Relaxed structures from a DFT study of one H2O molecule in amorphous SiO2

They can include metastable forms, forms that only their symmetry keeps from distorting, and reference structures, such as a clean host or a free molecule. Many lattices were held, and may come from another functional. Learned potentials proposed many of the starting structures, and made any amorphous part.

A cell of the film with one added H2O (2 H, 73 O and 36 Si atoms), relaxed in r2SCAN+rVV10:
111
Lattice="11.3752 -0.1831 0.0838 -0.1831 11.777 0.3769 0.0838 0.3769 11.9592" pbc="T T T"
O 2.494 0.195 0.234
Si 6.583 1.859 0.278
Si 2.973 10.503 0.474
Si 1.866 1.606 0.723
O 10.824 10.853 0.698
O 5.297 1.667 1.238
O 7.787 2.409 1.178
Si 3.923 5.618 1.315
O 0.448 1.583 1.466
O 4.559 4.169 1.61
Si 9.629 5.707 1.738
O 2.842 2.25 1.829
O 2.447 5.789 1.938
O 4.97 6.659 1.944
O 3.505 9.973 1.885
Si 4.364 2.655 2.124
O 11.185 5.473 2.13
O 9.004 9.75 2.055
Si 10.493 10.356 2.212
O 9.149 7.118 2.301
O 8.696 4.549 2.368
O 6.814 8.391 2.487
Si 8.348 2.984 2.573
O 0.164 9.395 2.589
O 9.684 2.164 2.816
Si 8.402 8.443 2.757
Si 11.002 1.295 2.934
Si 1.164 5.85 2.914
Si 5.629 7.492 3.127
O 10.507 11.482 3.382
Si 3.705 9.781 3.455
O 4.71 2.56 3.703
O 1.144 7.26 3.716
O 7.297 2.789 3.788
O 4.505 8.424 3.793
Si 0.889 8.842 3.93
O 1.304 4.638 3.987
O 4.592 11.014 4.003
O 0.475 2.106 4.08
O 2.267 9.659 4.171
O 6.235 6.555 4.296
O 8.739 8.589 4.324
Si 6.004 2.352 4.668
Si 0.426 3.556 4.804
O 10.288 3.966 5
O 7.057 10.44 5.026
O 5.992 0.841 5.232
O -0.002 9.123 5.232
O 8.567 5.985 5.314
Si 5.59 11.069 5.278
O 9.183 1.004 5.485
Si 8.023 9.286 5.579
Si 7.095 6.596 5.663
H 9.322 0.136 5.892
O 5.924 3.24 6.019
Si 9.439 4.841 6.054
H 9.276 1.632 6.216
O 0.981 3.368 6.311
O 7.197 8.087 6.297
O 4.957 10.116 6.423
O 9.192 9.859 6.538
Si 10.747 9.399 6.718
O 8.382 3.869 6.812
O 6.427 5.667 6.796
Si 6.786 4.105 7.067
O 10.455 5.537 7.091
O 2.691 11.07 7.129
O 0.089 10.877 7.262
O 2.961 8.455 7.393
Si 3.742 9.889 7.444
Si 0.688 2.596 7.681
O 10.84 8.137 7.712
O 1.572 1.259 7.785
O 10.486 1.934 7.924
Si 1.398 11.439 8.023
O 1.319 6.484 8.056
Si 11.088 6.595 8.126
O 6.504 3.812 8.618
Si 2.518 7.433 8.591
O 4.303 10.008 8.933
O 0.988 3.551 8.952
O 3.851 6.685 9.126
Si 9.997 1.281 9.332
O 8.412 0.969 9.393
O 10.328 6.45 9.541
O 1.593 10.737 9.465
O 1.843 8.179 9.87
O 10.59 11.663 9.991
Si 6.892 4.452 10.06
O 6.49 10.712 10.083
O 8.505 4.672 10.201
O 6.129 5.874 10.253
Si 5.095 9.941 10.313
Si 4.817 6.81 10.435
O 10.522 2.221 10.542
Si 0.438 3.403 10.479
Si 1.251 9.531 10.486
Si 9.838 5.464 10.717
O 5.262 8.364 10.69
Si 7.531 11.684 10.816
O 11.021 9.292 10.864
O 6.364 3.354 11.116
O 11.157 4.585 11.086
Si 10.28 10.684 11.254
O 1.686 2.913 11.376
O 8.672 10.671 11.374
O 4.309 10.822 11.417
O 7.033 0.796 11.599
O 3.947 6.281 11.691
O 1.964 9.82 11.9
O 9.488 6.203 12.099

A cell of the film with one added H2O (2 H, 73 O and 36 Si atoms), relaxed in r2SCAN+rVV10:
111
Lattice="11.3752 -0.1831 0.0838 -0.1831 11.777 0.3769 0.0838 0.3769 11.9592" pbc="T T T"
O 2.441 0.186 0.262
Si 6.556 1.87 0.253
Si 2.955 10.507 0.496
Si 1.822 1.619 0.689
O 10.873 10.849 0.676
O 5.261 1.672 1.204
O 7.745 2.423 1.18
Si 3.947 5.624 1.32
O 0.385 1.676 1.423
O 4.571 4.175 1.641
Si 9.657 5.67 1.75
O 2.804 2.285 1.782
O 5.011 6.671 1.911
O 3.477 10.002 1.921
O 2.486 5.818 1.97
O 9.098 9.674 2.012
Si 4.333 2.651 2.103
O 11.229 5.503 2.101
Si 10.575 10.299 2.178
O 8.816 4.45 2.394
O 9.122 7.041 2.362
O 6.849 8.414 2.458
Si 8.325 2.928 2.589
O 0.247 9.345 2.571
Si 8.435 8.42 2.754
Si 10.981 1.262 2.896
O 9.546 1.95 2.91
Si 1.186 5.849 2.922
Si 5.669 7.506 3.096
O 10.617 11.431 3.342
Si 3.722 9.783 3.478
O 4.661 2.521 3.688
O 7.252 2.808 3.798
O 1.155 7.229 3.774
O 4.547 8.43 3.774
O 1.297 4.601 3.956
Si 0.921 8.82 3.954
O 4.603 11.018 4.034
O 0.407 2.088 4.064
O 2.303 9.621 4.223
O 6.283 6.561 4.256
O 8.747 8.628 4.316
Si 5.949 2.367 4.668
Si 0.412 3.541 4.79
O 10.282 3.962 5.015
O 7.082 10.488 5.05
O -0.004 9.141 5.221
O 6.003 0.863 5.251
O 8.591 6.007 5.34
Si 5.602 11.083 5.308
Si 7.109 6.619 5.646
Si 8.041 9.315 5.585
O 5.862 3.272 6.01
Si 9.433 4.835 6.074
O 1.006 3.326 6.276
O 7.187 8.112 6.269
O 4.98 10.127 6.455
O 9.203 9.844 6.561
Si 10.755 9.4 6.72
O 8.342 3.878 6.801
O 6.41 5.695 6.769
Si 6.753 4.133 7.044
O 10.45 5.502 7.131
O 2.717 11.084 7.153
O 0.119 10.864 7.271
O 2.961 8.465 7.392
Si 3.757 9.894 7.467
Si 0.675 2.574 7.65
O 10.86 8.122 7.695
O 1.602 1.262 7.813
O 10.489 1.883 7.848
Si 1.415 11.435 8.041
O 1.327 6.478 8.057
Si 11.096 6.588 8.135
O 6.456 3.838 8.603
Si 2.518 7.441 8.589
H 3.807 1.592 8.857
H 5.2 2.243 8.925
O 0.948 3.559 8.906
O 4.295 9.975 8.964
O 3.849 6.695 9.131
O 4.713 1.437 9.159
O 8.388 0.941 9.333
Si 9.972 1.258 9.257
O 1.607 10.747 9.49
O 10.344 6.47 9.561
O 1.835 8.18 9.868
Si 6.885 4.484 10.047
O 10.59 11.662 9.962
O 6.498 10.668 10.117
O 8.497 4.701 10.164
O 6.13 5.904 10.243
Si 5.082 9.947 10.347
Si 0.396 3.388 10.429
Si 4.806 6.822 10.445
O 10.468 2.225 10.464
Si 1.253 9.53 10.497
Si 9.832 5.469 10.715
O 5.234 8.367 10.737
Si 7.521 11.689 10.797
O 11.019 9.297 10.856
O 6.364 3.386 11.102
O 11.135 4.565 11.076
Si 10.288 10.699 11.238
O 1.65 2.872 11.307
O 8.685 10.717 11.388
O 4.301 10.815 11.46
O 7.038 0.822 11.573
O 3.946 6.248 11.692
O 1.961 9.807 11.915
O 9.473 6.174 12.116

A cell of the film with one added H2O (2 H, 73 O and 36 Si atoms), relaxed in r2SCAN+rVV10:
111
Lattice="11.3752 -0.1831 0.0838 -0.1831 11.777 0.3769 0.0838 0.3769 11.9592" pbc="T T T"
O 2.44 0.192 0.315
Si 6.547 1.886 0.263
Si 2.955 10.517 0.524
Si 1.811 1.632 0.713
O 10.888 10.881 0.666
O 5.241 1.682 1.198
O 7.724 2.442 1.199
O 0.373 1.692 1.443
Si 3.938 5.624 1.355
O 4.591 4.183 1.66
O 2.791 2.319 1.792
Si 9.656 5.649 1.773
O 4.981 6.703 1.917
O 3.513 9.995 1.929
O 2.455 5.788 1.956
O 9.147 9.651 1.979
Si 4.326 2.664 2.114
O 11.219 5.399 2.11
Si 10.602 10.314 2.167
O 6.898 8.375 2.347
O 8.763 4.472 2.428
O 9.212 7.043 2.403
Si 8.295 2.942 2.614
O 0.308 9.396 2.561
Si 8.464 8.411 2.724
Si 10.955 1.269 2.906
O 9.529 1.975 2.922
Si 1.173 5.819 2.92
Si 5.721 7.512 3.065
O 10.585 11.441 3.337
Si 3.764 9.779 3.49
O 4.64 2.493 3.696
O 1.09 7.209 3.743
O 7.227 2.803 3.824
O 4.687 8.498 3.791
Si 0.939 8.807 3.94
O 1.298 4.585 3.985
O 0.381 2.077 4.085
O 4.571 11.059 4.062
O 6.429 6.595 4.193
O 2.353 9.537 4.228
O 8.714 8.663 4.29
Si 5.918 2.372 4.689
O 3.858 5.535 4.662
Si 0.391 3.529 4.807
H 3.112 4.963 4.891
O 10.271 3.965 5.027
O 7.071 10.528 5.053
O 0.009 9.152 5.198
O 5.978 0.879 5.3
Si 5.585 11.103 5.327
H 4.49 5.455 5.39
O 8.667 6.067 5.419
Si 7.164 6.659 5.627
Si 8.033 9.349 5.569
O 5.811 3.294 6.019
Si 9.441 4.828 6.111
O 1.002 3.331 6.287
O 7.189 8.145 6.267
O 9.213 9.86 6.533
O 4.98 10.13 6.468
O 6.38 5.714 6.682
Si 10.751 9.373 6.703
O 8.304 3.882 6.771
Si 6.724 4.16 7.034
O 10.465 5.41 7.21
O 2.713 11.078 7.168
O 0.126 10.8 7.303
O 2.973 8.461 7.42
Si 3.758 9.892 7.479
O 10.811 8.062 7.639
Si 0.661 2.572 7.659
O 1.554 1.244 7.789
O 10.463 1.907 7.857
O 1.327 6.481 8.083
Si 1.407 11.422 8.055
Si 11.09 6.561 8.157
O 6.449 3.922 8.595
Si 2.52 7.441 8.616
O 0.945 3.549 8.918
O 4.308 10.007 8.973
O 3.851 6.695 9.159
Si 9.961 1.264 9.262
O 8.377 0.948 9.352
O 1.614 10.761 9.517
O 10.346 6.487 9.591
O 1.838 8.19 9.888
O 10.573 11.66 9.95
Si 6.875 4.501 10.053
O 6.482 10.691 10.145
O 8.49 4.709 10.18
O 6.133 5.925 10.292
Si 0.39 3.383 10.44
Si 5.07 9.954 10.371
O 10.464 2.217 10.478
Si 4.796 6.824 10.484
Si 1.26 9.541 10.519
Si 9.826 5.472 10.734
O 5.205 8.381 10.771
Si 7.526 11.696 10.824
O 11.025 9.307 10.872
O 6.358 3.375 11.087
O 11.127 4.561 11.082
Si 10.291 10.711 11.241
O 1.641 2.865 11.32
O 8.688 10.721 11.401
O 4.282 10.868 11.45
O 7.032 0.83 11.594
O 3.934 6.244 11.72
O 1.97 9.812 11.938
O 9.465 6.165 12.142

A cell of the film with one added H2O (2 H, 73 O and 36 Si atoms), relaxed in r2SCAN+rVV10:
111
Lattice="11.3752 -0.1831 0.0838 -0.1831 11.777 0.3769 0.0838 0.3769 11.9592" pbc="T T T"
O 2.414 0.121 0.248
Si 6.573 1.799 0.293
Si 2.94 10.445 0.484
Si 1.815 1.553 0.711
O 10.88 10.763 0.691
O 5.277 1.588 1.241
O 7.749 2.385 1.213
Si 3.937 5.549 1.335
O 0.378 1.616 1.446
O 4.546 4.085 1.619
O 2.808 2.171 1.821
Si 9.664 5.601 1.79
O 5.025 6.57 1.927
O 3.481 9.953 1.905
O 2.489 5.745 2.007
O 9.089 9.621 2.046
Si 4.333 2.571 2.121
O 11.235 5.412 2.134
Si 10.574 10.232 2.197
O 9.156 6.986 2.391
O 8.812 4.398 2.453
O 6.858 8.326 2.452
Si 8.326 2.874 2.63
O 0.239 9.274 2.591
Si 8.438 8.352 2.773
Si 10.98 1.198 2.922
O 9.546 1.891 2.941
Si 1.19 5.778 2.957
Si 5.67 7.433 3.097
O 10.62 11.368 3.359
Si 3.721 9.723 3.464
O 4.661 2.471 3.708
O 4.549 8.372 3.75
O 7.251 2.741 3.837
O 1.145 7.16 3.796
O 1.301 4.531 3.994
Si 0.922 8.751 3.972
O 4.603 10.959 4.019
O 0.403 2.022 4.097
O 2.304 9.56 4.214
O 6.283 6.507 4.273
O 8.729 8.547 4.341
Si 5.941 2.3 4.694
Si 0.407 3.475 4.821
O 10.279 3.894 5.052
O 7.075 10.418 5.057
O 0 9.071 5.241
O 5.989 0.791 5.264
Si 5.592 11.012 5.302
O 8.582 5.937 5.372
Si 8.032 9.249 5.605
Si 7.105 6.558 5.661
O 5.835 3.198 6.041
Si 9.419 4.761 6.108
O 1.015 3.285 6.31
O 7.184 8.045 6.301
O 4.962 10.049 6.435
H 2.902 4.994 6.457
O 3.369 5.842 6.454
H 4.311 5.638 6.564
O 9.199 9.791 6.567
Si 10.747 9.33 6.736
O 8.317 3.8 6.809
O 6.37 5.618 6.759
Si 6.736 4.056 7.073
O 10.411 5.421 7.187
O 2.726 11.045 7.16
O 0.125 10.781 7.291
O 2.935 8.432 7.408
Si 3.749 9.837 7.467
Si 0.675 2.515 7.681
O 10.813 8.048 7.708
O 1.573 1.192 7.812
O 10.481 1.844 7.888
O 1.272 6.4 8.105
Si 1.419 11.37 8.051
Si 11.052 6.526 8.179
Si 2.53 7.329 8.543
O 6.448 3.807 8.629
O 0.967 3.496 8.935
O 4.343 9.948 8.945
O 3.869 6.63 9.141
Si 9.99 1.196 9.296
O 8.407 0.879 9.389
O 1.625 10.673 9.494
O 10.285 6.423 9.598
O 1.869 8.096 9.845
O 10.601 11.591 9.98
Si 6.863 4.408 10.084
O 8.476 4.617 10.219
O 6.495 10.632 10.156
O 6.115 5.831 10.312
Si 5.081 9.889 10.353
O 10.501 2.151 10.507
Si 0.411 3.338 10.458
Si 4.791 6.762 10.472
Si 1.279 9.434 10.479
Si 9.809 5.402 10.75
O 5.221 8.315 10.755
O 11.042 9.215 10.849
Si 7.551 11.615 10.846
O 6.348 3.281 11.119
O 11.13 4.513 11.083
Si 10.312 10.611 11.245
O 1.663 2.846 11.354
O 8.706 10.616 11.4
O 4.279 10.799 11.427
O 7.071 0.743 11.631
O 3.913 6.207 11.714
O 1.976 9.718 11.907
O 9.463 6.094 12.16

A cell of the film (72 O and 36 Si atoms), relaxed in r2SCAN+rVV10:
108
Lattice="11.3752 -0.1831 0.0838 -0.1831 11.777 0.3769 0.0838 0.3769 11.9592" pbc="T T T"
O 2.432 0.119 0.252
Si 6.575 1.815 0.251
Si 2.954 10.447 0.464
Si 1.821 1.559 0.676
O 10.88 10.782 0.656
O 5.273 1.613 1.192
O 7.758 2.38 1.174
Si 3.95 5.57 1.304
O 0.381 1.628 1.401
O 4.561 4.112 1.607
Si 9.668 5.624 1.745
O 2.81 2.208 1.772
O 5.033 6.602 1.891
O 3.526 9.934 1.866
O 2.497 5.773 1.965
O 9.097 9.633 2.003
Si 4.337 2.592 2.085
O 11.239 5.469 2.109
Si 10.581 10.245 2.163
O 9.115 6.994 2.343
O 8.834 4.399 2.389
O 6.848 8.375 2.442
Si 8.336 2.88 2.587
O 0.244 9.283 2.553
Si 8.435 8.375 2.739
Si 10.988 1.211 2.881
O 9.549 1.89 2.907
Si 1.202 5.807 2.923
Si 5.678 7.448 3.074
O 10.636 11.38 3.324
Si 3.745 9.729 3.432
O 4.666 2.474 3.669
O 4.543 8.364 3.745
O 7.255 2.759 3.788
O 1.185 7.188 3.772
Si 0.939 8.78 3.935
O 0.422 2.044 4.041
O 1.312 4.557 3.955
O 4.641 10.96 3.973
O 6.306 6.513 4.233
O 2.318 9.599 4.168
O 8.754 8.576 4.301
Si 5.949 2.318 4.655
Si 0.421 3.492 4.777
O 10.289 3.911 4.991
O 7.101 10.445 5.042
O 5.996 0.808 5.228
O 0.024 9.104 5.207
O 8.61 5.965 5.336
Si 5.612 11.029 5.268
Si 7.122 6.567 5.629
Si 8.051 9.262 5.572
O 5.855 3.217 5.997
Si 9.436 4.772 6.057
O 1.003 3.272 6.265
O 7.189 8.063 6.252
O 4.964 10.063 6.392
O 9.216 9.781 6.548
O 6.414 5.642 6.74
Si 10.766 9.331 6.709
O 8.334 3.813 6.758
Si 6.749 4.079 7.03
O 10.453 5.413 7.131
O 2.716 11.02 7.137
O 0.125 10.782 7.285
O 2.972 8.398 7.371
Si 3.76 9.829 7.426
Si 0.677 2.517 7.638
O 10.857 8.036 7.662
O 1.582 1.196 7.789
O 10.485 1.833 7.844
O 1.337 6.41 8.039
Si 1.421 11.376 8.036
Si 11.102 6.509 8.121
O 6.481 3.807 8.588
Si 2.529 7.372 8.567
O 0.948 3.504 8.894
O 4.341 9.934 8.908
O 3.864 6.633 9.111
O 8.401 0.88 9.342
Si 9.985 1.197 9.251
O 1.629 10.687 9.486
O 10.361 6.401 9.553
O 1.852 8.117 9.845
O 10.592 11.591 9.945
Si 6.889 4.42 10.036
O 6.492 10.636 10.114
O 8.501 4.643 10.177
O 6.133 5.842 10.259
Si 5.082 9.889 10.316
Si 0.409 3.327 10.419
Si 4.808 6.761 10.433
O 10.49 2.151 10.463
Si 1.265 9.462 10.479
Si 9.843 5.407 10.712
O 5.225 8.316 10.718
O 11.031 9.227 10.834
Si 7.542 11.626 10.804
O 6.37 3.306 11.082
O 11.142 4.497 11.075
Si 10.298 10.627 11.219
O 1.668 2.816 11.295
O 8.694 10.63 11.372
O 4.271 10.798 11.381
O 7.056 0.757 11.582
O 3.934 6.208 11.678
O 1.969 9.73 11.903
O 9.497 6.125 12.11

A cell of the film with one added H2O (2 H, 73 O and 36 Si atoms), relaxed in r2SCAN+rVV10:
111
Lattice="11.7281 0.0129 -0.0083 0.0129 11.4017 0.174 -0.0083 0.174 11.5722" pbc="T T T"
Si 3.384 1.818 0.225
Si 11.469 8.778 0.221
O 2.462 0.503 0.277
Si 2.353 10.289 0.259
O 3.628 5.271 0.39
Si 5.233 5.376 0.491
O 0.811 9.908 0.59
O 8.771 6.44 0.845
O 7.854 11.149 0.939
O 11.351 3.288 1.048
O 3.242 9.464 1.357
O 10.889 7.976 1.526
O 5.883 9.418 1.548
O 3.845 2.445 1.658
Si 9.383 7.481 1.927
Si 7.363 9.966 1.931
O 8.399 8.749 2.048
O 5.471 5.628 2.075
Si 4.5 9.839 2.294
O 4.425 11.425 2.466
Si 0.079 3.668 2.55
Si 4.53 1.517 2.799
O 1.615 3.243 2.769
O 11.672 5.267 2.92
O 6.113 1.783 3.031
O 8.728 1.38 3.343
O 9.491 6.674 3.332
O 7.202 10.674 3.382
O 10.837 2.859 3.519
Si 4.917 5.556 3.606
Si 7.256 0.806 3.675
O 3.837 4.371 3.783
O 4.482 9.301 3.805
Si 2.72 3.22 3.958
Si 10.818 6.059 4.046
O 3.584 1.835 4.078
Si 9.427 2.575 4.191
O 8.335 3.783 4.177
O 4.154 6.841 4.213
O 6.261 5.42 4.487
O 11.508 7.323 4.811
Si 4.13 8.26 4.972
Si 7.303 4.47 5.231
O 7.028 0.808 5.268
O 1.836 3.329 5.304
O 10.495 5.002 5.251
O 2.659 8.637 5.553
O 9.712 2.138 5.719
O 6.415 3.318 5.941
O 9.633 8.886 5.984
Si 10.928 7.932 6.209
O 5.136 8.325 6.247
O 8.153 5.294 6.345
Si 6.623 1.809 6.462
Si 9.742 5.314 6.671
Si 2.033 3.675 6.853
O 2.236 5.284 6.92
O 0.425 8.676 6.952
Si 2.036 8.786 7.034
O 9.35 11.175 6.957
O 5.266 1.255 7.082
Si 9.311 1.334 7.059
O 10.308 6.746 7.132
O 7.211 9.567 7.141
Si 8.826 9.675 7.149
O 7.836 1.796 7.54
O 3.327 2.964 7.452
Si 5.825 8.852 7.617
O 0.772 3.228 7.745
O 10.062 4.251 7.831
O 2.389 10.192 7.764
O 2.718 7.633 7.974
O 10.408 1.696 8.189
Si 4.351 1.991 8.187
Si 2.226 6.133 8.287
Si 11.071 3.158 8.453
O 4.879 9.885 8.456
O 6.15 7.619 8.636
O 9.32 9.138 8.601
H 0.666 10.787 8.649
O 0.701 6.222 8.818
O 3.572 0.767 8.902
Si 3.474 10.556 8.939
H 11.335 0.322 9.102
O 5.324 2.911 9.118
O 3.067 5.346 9.427
O 0.283 11.038 9.503
O 11.199 3.302 10.046
O 7.89 6.114 9.985
O 8.506 11.206 10.04
Si 6.818 7.339 10.09
Si 8.88 9.618 10.078
O 10.425 6.173 10.446
Si 0.257 6.423 10.354
O 2.944 10.03 10.376
O 7.597 8.713 10.544
Si 5.88 2.737 10.639
O 7.318 2.029 10.706
O 0.549 7.928 10.835
Si 2.607 4.806 10.902
O 2.659 3.184 10.955
Si 8.337 0.847 11.109
Si 9.022 5.745 11.079
O 10.094 9.465 11.109
O 4.846 1.626 11.219
O 1.135 5.381 11.235
O 5.751 6.832 11.207
Si 10.34 3.111 11.412
O 5.866 4.162 11.445
O 9.099 4.169 11.419
O 9.728 1.608 11.484

A cell of the film with one added H2O (2 H, 73 O and 36 Si atoms), relaxed in r2SCAN+rVV10:
111
Lattice="11.7281 0.0129 -0.0083 0.0129 11.4017 0.174 -0.0083 0.174 11.5722" pbc="T T T"
Si 3.381 1.844 0.242
Si 11.465 8.795 0.215
O 2.456 0.53 0.309
Si 2.354 10.319 0.277
O 3.609 5.306 0.37
Si 5.212 5.397 0.488
O 0.79 9.962 0.528
O 8.777 6.443 0.825
O 7.809 11.156 0.92
O 11.334 3.286 1.041
O 3.22 9.479 1.372
O 10.867 8.012 1.514
O 5.856 9.407 1.555
O 3.89 2.469 1.658
Si 9.369 7.486 1.916
Si 7.34 9.964 1.914
O 8.381 8.75 2.014
O 5.45 5.632 2.071
O 4.42 0.041 2.274
Si 4.484 9.851 2.311
Si 0.078 3.661 2.54
O 1.622 3.247 2.743
Si 4.553 1.529 2.804
O 11.66 5.261 2.905
O 6.135 1.775 3.047
O 9.487 6.677 3.315
O 8.749 1.343 3.365
O 7.197 10.659 3.371
O 10.849 2.841 3.511
Si 4.929 5.555 3.621
Si 7.271 0.783 3.685
O 3.814 4.4 3.792
O 4.445 9.335 3.826
Si 2.715 3.229 3.948
Si 10.807 6.049 4.035
O 3.594 1.852 4.07
Si 9.448 2.549 4.202
O 8.346 3.743 4.192
O 4.22 6.867 4.227
O 6.296 5.367 4.447
O 11.495 7.308 4.808
Si 4.126 8.275 4.993
Si 7.303 4.427 5.243
O 10.485 4.984 5.231
O 7.029 0.753 5.275
O 1.806 3.305 5.281
O 2.64 8.613 5.557
O 9.752 2.123 5.727
O 6.425 3.26 5.942
O 9.606 8.834 5.989
Si 10.918 7.898 6.216
O 5.127 8.406 6.271
O 8.16 5.234 6.37
Si 6.651 1.759 6.473
Si 9.757 5.267 6.67
Si 2.02 3.656 6.829
O 2.119 5.266 6.897
O 9.383 11.152 6.905
O 0.408 8.65 6.957
Si 2.019 8.778 7.042
O 5.296 1.216 7.118
Si 9.359 1.303 7.062
O 10.307 6.705 7.135
Si 8.831 9.674 7.136
O 7.211 9.623 7.16
O 4.948 5.541 7.254
O 3.376 2.992 7.368
O 7.874 1.753 7.537
Si 5.818 8.933 7.635
H 5.059 4.716 7.749
H 5.527 6.176 7.702
O 0.825 3.133 7.771
O 10.124 4.2 7.811
O 2.385 10.186 7.753
O 2.721 7.628 7.971
O 10.445 1.634 8.2
Si 4.34 1.994 8.154
Si 2.242 6.117 8.256
Si 11.107 3.087 8.452
O 4.877 9.938 8.503
O 6.163 7.682 8.65
O 9.313 9.148 8.598
O 0.719 6.249 8.817
O 3.511 0.807 8.87
Si 3.439 10.588 8.924
O 5.298 2.946 9.088
O 3.038 5.303 9.415
O 11.213 3.275 10.046
O 7.877 6.135 9.972
O 8.471 11.222 10.029
Si 6.825 7.373 10.112
Si 8.878 9.648 10.069
Si 0.256 6.442 10.338
O 10.418 6.21 10.413
O 2.896 10.092 10.371
Si 5.856 2.761 10.616
O 7.619 8.731 10.574
O 7.289 2.048 10.686
O 0.553 7.943 10.845
Si 2.578 4.817 10.903
O 2.627 3.199 10.992
Si 8.304 0.864 11.098
Si 9.027 5.758 11.052
O 10.14 9.537 11.051
O 4.818 1.647 11.179
O 1.11 5.397 11.241
O 5.746 6.857 11.209
Si 10.333 3.108 11.398
O 5.839 4.187 11.417
O 9.103 4.181 11.378
O 9.692 1.618 11.491

A cell of the film with one added H2O (2 H, 73 O and 36 Si atoms), relaxed in r2SCAN+rVV10:
111
Lattice="11.7281 0.0129 -0.0083 0.0129 11.4017 0.174 -0.0083 0.174 11.5722" pbc="T T T"
Si 3.396 1.833 0.227
Si 11.461 8.781 0.23
Si 2.364 10.307 0.248
O 2.459 0.523 0.272
O 3.642 5.28 0.402
Si 5.247 5.384 0.51
O 0.795 9.96 0.505
O 8.764 6.423 0.848
O 7.821 11.159 0.933
O 11.366 3.269 1.026
O 3.225 9.471 1.35
O 10.862 7.973 1.507
O 5.858 9.441 1.547
O 3.841 2.452 1.666
Si 9.36 7.482 1.925
Si 7.349 9.968 1.924
H 11.289 11.268 1.874
O 8.347 8.723 2.02
O 5.483 5.637 2.095
Si 4.479 9.846 2.302
Si 0.073 3.673 2.529
O 10.646 10.867 2.472
O 4.383 11.43 2.484
H 10.04 0.187 2.56
Si 4.509 1.522 2.815
O 1.605 3.252 2.774
O 11.651 5.271 2.888
O 6.094 1.773 3.046
O 8.715 1.384 3.33
O 9.479 6.68 3.331
O 7.204 10.673 3.381
O 10.814 2.857 3.477
Si 4.919 5.559 3.624
Si 7.243 0.802 3.682
O 3.833 4.378 3.78
O 4.46 9.297 3.807
Si 2.707 3.238 3.967
Si 10.81 6.059 4.03
O 3.564 1.849 4.09
Si 9.423 2.582 4.188
O 8.318 3.773 4.183
O 4.155 6.842 4.231
O 6.253 5.408 4.52
O 11.511 7.311 4.8
Si 4.111 8.263 4.985
O 10.494 4.986 5.224
O 7.043 0.81 5.275
O 1.825 3.368 5.312
Si 7.304 4.463 5.256
O 2.639 8.637 5.555
O 9.737 2.122 5.695
O 6.435 3.308 5.98
O 9.603 8.836 5.972
Si 10.925 7.919 6.198
O 5.117 8.339 6.26
O 8.176 5.279 6.359
Si 6.671 1.799 6.492
Si 9.771 5.287 6.664
Si 2.068 3.698 6.86
O 2.256 5.309 6.935
O 0.404 8.682 6.944
O 9.354 11.153 6.9
Si 9.373 1.305 7.043
Si 2.012 8.819 7.035
O 5.324 1.241 7.135
O 10.339 6.717 7.126
O 7.199 9.576 7.135
Si 8.816 9.665 7.121
O 3.394 2.989 7.396
O 7.905 1.784 7.543
Si 5.814 8.869 7.625
O 2.384 10.228 7.738
O 0.845 3.23 7.791
O 10.114 4.207 7.799
O 2.7 7.673 7.987
O 10.499 1.642 8.143
Si 4.375 2.011 8.184
Si 2.232 6.165 8.298
Si 11.116 3.109 8.437
O 4.874 9.908 8.464
O 9.31 9.146 8.58
O 6.145 7.64 8.652
O 0.709 6.239 8.837
O 3.558 0.803 8.887
Si 3.46 10.589 8.907
O 5.322 2.938 9.136
O 3.082 5.381 9.437
O 11.199 3.273 10.033
O 7.898 6.114 9.978
O 8.49 11.206 10.038
Si 6.828 7.342 10.095
Si 8.882 9.625 10.059
O 2.906 10.076 10.346
Si 0.268 6.424 10.374
O 10.435 6.182 10.459
O 7.622 8.707 10.554
O 7.325 2.039 10.699
Si 5.888 2.748 10.65
O 2.683 3.199 10.948
Si 2.624 4.822 10.905
O 0.574 7.922 10.878
O 10.149 9.499 11.031
Si 8.329 0.847 11.106
Si 9.027 5.743 11.077
O 4.858 1.63 11.229
O 1.145 5.373 11.245
O 5.77 6.836 11.221
Si 10.341 3.101 11.395
O 9.108 4.165 11.407
O 9.722 1.601 11.499
O 5.878 4.166 11.469
